Relaxed structures: R-3c Al2O3(01-12) on P3221 SiO2(10-11)

3 cells of Al2O3(01-12) on 2 of SiO2(10-11), with [01-1-1] along [1-210]; the film is strained by −4.0% and −4.7% in the plane and +4.0% along its normal. The learned potential PET-MAD placed the film on the substrate, for up to three pairs of terminations. DFT then relaxed up to 6 Å on each side of the interface, with the rest of the substrate held and the rest of the film rigid, and the same atoms of each slab alone.

The interface (60 Al, 162 O and 36 Si atoms), relaxed in r2SCAN+rVV10:
258
Lattice="4.874 0 0 0 13.6808 0 0 0 50.4" pbc="T T F"
O 3.217 0.142 6.825
O 0.78 6.982 6.825
O 3.18 5.485 6.972
O 0.743 12.325 6.972
Si 2.142 6.693 7.436
Si 4.579 13.533 7.436
O 1.702 3.316 7.557
O 4.139 10.157 7.557
Si 2.88 4.304 8.015
Si 0.443 11.144 8.015
O 0.51 1.047 8.17
O 2.947 7.887 8.17
Si 0.67 2.579 8.563
O 4.133 3.442 8.579
Si 3.107 9.419 8.563
O 1.696 10.282 8.579
O 1.983 5.482 9.014
O 4.42 12.323 9.014
O 1.455 2.608 10.012
O 3.892 9.449 10.012
O 3.413 0.697 10.383
Si 1.172 5.924 10.404
O 0.976 7.538 10.383
Si 3.609 12.764 10.404
O 4.59 5.261 10.605
O 2.153 12.101 10.605
Si 2.519 1.904 11.022
Si 0.082 8.745 11.022
O 3.544 3.045 11.601
O 2.13 5.372 11.58
O 1.107 9.886 11.601
O 4.567 12.213 11.58
Si 3.569 4.657 11.728
Si 1.132 11.497 11.728
O 1.675 1.264 12.238
O 4.112 8.105 12.238
O 4.112 5.041 13.196
O 1.675 11.881 13.196
Si 1.132 1.648 13.706
Si 3.569 8.488 13.706
O 1.107 3.26 13.833
O 3.544 10.1 13.833
O 4.529 1.033 13.901
O 2.092 7.874 13.901
Si 0.173 4.455 14.378
Si 2.61 11.295 14.378
O 2.092 1.036 14.854
O 1.107 5.65 14.923
O 4.529 7.876 14.854
O 3.544 12.49 14.923
Si 3.569 0.421 15.049
Si 1.132 7.262 15.049
O 4.112 3.869 15.559
O 1.675 10.709 15.559
O 4.112 0.805 16.518
O 1.675 7.645 16.518
Si 3.569 4.253 17.028
Si 1.132 11.093 17.028
O 2.092 3.638 17.223
O 3.544 5.864 17.154
O 4.529 10.478 17.223
O 1.107 12.705 17.154
Si 0.173 0.219 17.699
Si 2.61 7.059 17.699
O 1.107 1.414 18.244
O 4.529 3.641 18.176
O 3.544 8.255 18.244
O 2.092 10.481 18.176
Si 1.132 3.026 18.371
Si 3.569 9.866 18.371
O 1.675 6.474 18.881
O 4.112 13.314 18.881
O 1.675 3.41 19.839
O 4.112 10.25 19.839
Si 1.088 6.829 20.334
Si 3.622 13.666 20.382
O 3.534 1.601 20.494
O 4.482 6.192 20.471
O 1.06 8.437 20.496
O 2.184 12.987 20.641
Si 2.583 2.789 21.021
Si 0.14 9.645 21.036
O 2.042 6.2 21.479
O 4.625 13.094 21.509
O 3.493 3.989 21.612
Si 3.532 5.61 21.643
O 1.085 10.803 21.639
Si 1.187 12.419 21.78
O 1.587 2.185 22.137
O 4.045 9.04 22.186
O 4.135 6.068 23.07
O 1.698 12.777 23.273
O 4.392 1.632 23.639
Si 0.93 2.446 23.578
Si 3.562 9.368 23.684
O 0.753 4.029 23.816
O 2.194 8.506 23.948
O 3.52 10.979 23.855
Si 4.699 5.24 24.341
Si 2.429 12.008 24.523
O 1.932 1.856 24.712
O 4.594 8.771 24.788
Si 3.452 1.352 24.929
Si 1.111 8 25.018
O 0.818 6.343 25.128
O 3.237 13.395 25.248
O 3.533 4.762 25.288
O 1.457 11.006 25.306
O 4.161 2.118 26.174
O 1.59 8.085 26.579
Al 3.071 4.348 26.897
O 1.557 3.435 26.952
O 3.937 7.202 27
Al 0.791 11.112 26.969
O 3.964 11.692 27.018
O 1.485 12.703 27.116
Al 0.659 6.496 27.209
Al 0.737 1.9 27.283
Al 3.171 13.234 27.282
Al 3.168 8.708 27.396
O 2.184 1.088 27.94
O 4.529 4.997 27.875
O 2.093 5.628 27.872
O 4.609 9.601 27.922
O 4.544 0.535 28.045
O 2.118 10.121 27.969
Al 1.107 4.168 28.698
Al 3.504 6.431 28.733
Al 3.576 11.051 28.74
Al 1.066 13.252 28.796
Al 3.45 1.843 28.931
Al 1.023 8.877 28.903
O 0.265 2.607 29.077
O 0.35 7.184 29.11
O 2.713 8.044 29.126
O 2.751 3.457 29.187
O 2.798 12.625 29.215
O 0.339 11.704 29.272
O 1.145 0.346 30.515
O 1.138 4.891 30.458
O 3.578 5.771 30.467
O 3.568 10.303 30.51
O 3.577 1.2 30.592
O 1.129 9.445 30.587
Al 2.821 4.178 30.843
Al 0.393 6.473 30.832
Al 0.396 1.929 30.869
Al 2.827 8.729 30.885
Al 0.37 11.052 30.914
Al 2.818 13.272 30.896
O 4.213 3.32 31.642
O 1.775 7.332 31.644
O 4.214 7.856 31.64
O 1.77 2.793 31.655
O 1.768 11.903 31.684
O 4.201 12.427 31.694
Al 3.157 1.919 32.437
Al 0.72 4.171 32.438
Al 3.157 6.479 32.437
Al 0.72 8.731 32.438
Al 3.157 11.039 32.437
Al 0.72 13.291 32.438
O 2.413 0.32 32.778
O 4.85 1.208 32.778
O 2.413 4.881 32.778
O 4.85 5.768 32.778
O 2.413 9.441 32.778
O 4.85 10.328 32.778
O 3.232 2.603 34.156
O 0.791 3.487 34.156
O 3.232 7.163 34.156
O 0.791 8.047 34.156
O 3.232 11.723 34.156
O 0.791 12.608 34.156
Al 0.046 1.89 34.495
Al 2.485 4.199 34.497
Al 0.046 6.45 34.495
Al 2.485 8.759 34.497
Al 0.046 11.011 34.495
Al 2.485 13.319 34.497
O 3.87 0.501 35.272
O 1.435 1.029 35.27
O 3.87 5.061 35.272
O 1.435 5.589 35.27
O 3.87 9.621 35.272
O 1.435 10.15 35.27
Al 2.821 1.891 36.05
Al 0.384 4.199 36.048
Al 2.821 6.451 36.05
Al 0.384 8.759 36.048
Al 2.821 11.011 36.05
Al 0.384 13.32 36.048
O 4.514 2.6 36.39
O 2.077 3.488 36.39
O 4.514 7.161 36.39
O 2.077 8.048 36.39
O 4.514 11.721 36.39
O 2.077 12.608 36.39
O 0.459 0.323 37.767
O 2.892 1.207 37.767
O 0.459 4.883 37.767
O 2.892 5.767 37.767
O 0.459 9.443 37.767
O 2.892 10.327 37.767
Al 4.586 1.919 38.109
Al 2.147 4.17 38.107
Al 4.586 6.479 38.109
Al 2.147 8.73 38.107
Al 4.586 11.039 38.109
Al 2.147 13.291 38.107
O 1.097 2.781 38.884
O 3.536 3.309 38.882
O 1.097 7.341 38.884
O 3.536 7.869 38.882
O 1.097 11.902 38.884
O 3.536 12.43 38.882
Al 2.485 1.916 39.659
Al 0.048 4.174 39.66
Al 2.485 6.476 39.659
Al 0.048 8.734 39.66
Al 2.485 11.037 39.659
Al 0.048 13.295 39.66
O 1.739 0.323 40.019
O 4.175 1.206 40.018
O 1.739 4.884 40.019
O 4.175 5.766 40.018
O 1.739 9.444 40.019
O 4.175 10.327 40.018
O 2.531 2.601 41.351
O 0.094 3.487 41.351
O 2.531 7.161 41.351
O 0.094 8.048 41.351
O 2.531 11.721 41.351
O 0.094 12.608 41.351
Al 4.241 1.878 41.758
Al 1.804 4.211 41.759
Al 4.241 6.438 41.758
Al 1.804 8.772 41.759
Al 4.241 10.998 41.758
Al 1.804 13.332 41.759
O 3.19 0.5 42.563
O 0.753 1.027 42.563
O 3.19 5.06 42.563
O 0.753 5.588 42.563
O 3.19 9.62 42.563
O 0.753 10.148 42.563
Al 2.158 2.019 43.161
Al 4.594 4.069 43.162
Al 2.158 6.58 43.161
Al 4.594 8.629 43.162
Al 2.158 11.14 43.161
Al 4.594 13.189 43.162
O 3.769 2.597 43.585
O 1.333 3.491 43.584
O 3.769 7.157 43.585
O 1.333 8.051 43.584
O 3.769 11.717 43.585
O 1.333 12.611 43.584

The strained slab of R-3c Al2O3(01-12) alone (60 Al and 90 O atoms), relaxed in r2SCAN+rVV10:
150
Lattice="4.874 0 0 0 13.6808 0 0 0 30.24" pbc="T T F"
O 3.978 2.593 6.812
O 1.541 3.487 6.812
O 3.978 7.153 6.812
O 1.541 8.048 6.812
O 3.978 11.714 6.812
O 1.541 12.608 6.812
Al 0.72 2.012 7.227
Al 3.157 4.069 7.228
Al 0.72 6.573 7.227
Al 3.157 8.629 7.227
Al 0.72 11.133 7.227
Al 3.156 13.189 7.227
O 4.562 0.497 7.832
O 2.125 1.024 7.832
O 4.562 5.057 7.832
O 2.125 5.584 7.832
O 4.562 9.617 7.832
O 2.125 10.145 7.832
Al 3.513 1.877 8.631
Al 1.075 4.205 8.631
Al 3.513 6.437 8.631
Al 1.075 8.765 8.631
Al 3.512 10.997 8.631
Al 1.075 13.325 8.631
O 0.349 2.596 9.039
O 2.785 3.485 9.039
O 0.349 7.156 9.039
O 2.785 8.045 9.039
O 0.349 11.717 9.039
O 2.785 12.605 9.039
O 1.139 0.319 10.369
O 3.576 1.201 10.37
O 1.139 4.88 10.369
O 3.576 5.762 10.37
O 1.139 9.44 10.369
O 3.576 10.322 10.37
Al 0.391 1.91 10.735
Al 2.828 4.171 10.736
Al 0.391 6.471 10.735
Al 2.828 8.731 10.736
Al 0.391 11.031 10.735
Al 2.828 13.291 10.736
O 1.777 2.777 11.511
O 4.214 3.304 11.511
O 1.777 7.338 11.511
O 4.214 7.864 11.511
O 1.777 11.898 11.511
O 4.214 12.424 11.511
Al 3.163 1.915 12.28
Al 0.726 4.167 12.281
Al 3.163 6.475 12.28
Al 0.726 8.727 12.281
Al 3.163 11.035 12.28
Al 0.726 13.287 12.281
O 2.419 0.316 12.621
O 4.856 1.204 12.621
O 2.419 4.877 12.621
O 4.856 5.764 12.621
O 2.419 9.437 12.621
O 4.856 10.324 12.621
O 3.237 2.599 13.999
O 0.797 3.483 13.999
O 3.237 7.159 13.999
O 0.797 8.043 13.999
O 3.237 11.719 13.999
O 0.797 12.604 13.999
Al 0.052 1.886 14.339
Al 2.49 4.194 14.34
Al 0.052 6.446 14.339
Al 2.49 8.755 14.34
Al 0.052 11.007 14.339
Al 2.49 13.315 14.34
O 3.876 0.497 15.115
O 1.441 1.025 15.113
O 3.876 5.057 15.115
O 1.441 5.585 15.113
O 3.876 9.617 15.115
O 1.441 10.145 15.113
Al 2.827 1.886 15.893
Al 0.39 4.195 15.891
Al 2.827 6.447 15.893
Al 0.39 8.755 15.891
Al 2.827 11.007 15.893
Al 0.39 13.315 15.891
O 4.52 2.596 16.233
O 2.083 3.484 16.233
O 4.52 7.157 16.233
O 2.083 8.044 16.233
O 4.52 11.717 16.233
O 2.083 12.604 16.233
O 0.465 0.319 17.61
O 2.898 1.203 17.61
O 0.465 4.879 17.61
O 2.898 5.763 17.61
O 0.465 9.439 17.61
O 2.898 10.323 17.61
Al 4.591 1.914 17.952
Al 2.153 4.166 17.95
Al 4.591 6.475 17.952
Al 2.153 8.726 17.95
Al 4.591 11.035 17.952
Al 2.153 13.287 17.95
O 1.103 2.777 18.727
O 3.542 3.305 18.725
O 1.103 7.337 18.727
O 3.542 7.865 18.725
O 1.103 11.897 18.727
O 3.542 12.426 18.725
Al 2.49 1.912 19.502
Al 0.054 4.17 19.503
Al 2.49 6.472 19.502
Al 0.054 8.73 19.503
Al 2.49 11.032 19.502
Al 0.054 13.291 19.503
O 1.745 0.319 19.862
O 4.181 1.202 19.861
O 1.745 4.88 19.862
O 4.181 5.762 19.861
O 1.745 9.44 19.862
O 4.181 10.323 19.861
O 2.537 2.597 21.194
O 0.1 3.483 21.194
O 2.537 7.157 21.194
O 0.1 8.044 21.194
O 2.537 11.717 21.194
O 0.1 12.604 21.194
Al 4.247 1.874 21.602
Al 1.81 4.207 21.602
Al 4.247 6.434 21.602
Al 1.81 8.768 21.602
Al 4.247 10.994 21.602
Al 1.81 13.328 21.602
O 3.196 0.496 22.407
O 0.759 1.023 22.406
O 3.196 5.056 22.407
O 0.759 5.583 22.406
O 3.196 9.616 22.407
O 0.759 10.144 22.406
Al 2.164 2.015 23.004
Al 4.6 4.064 23.005
Al 2.164 6.575 23.004
Al 4.6 8.625 23.005
Al 2.164 11.136 23.004
Al 4.6 13.185 23.005
O 3.775 2.593 23.428
O 1.339 3.487 23.428
O 3.775 7.153 23.428
O 1.339 8.047 23.428
O 3.775 11.713 23.428
O 1.339 12.607 23.428
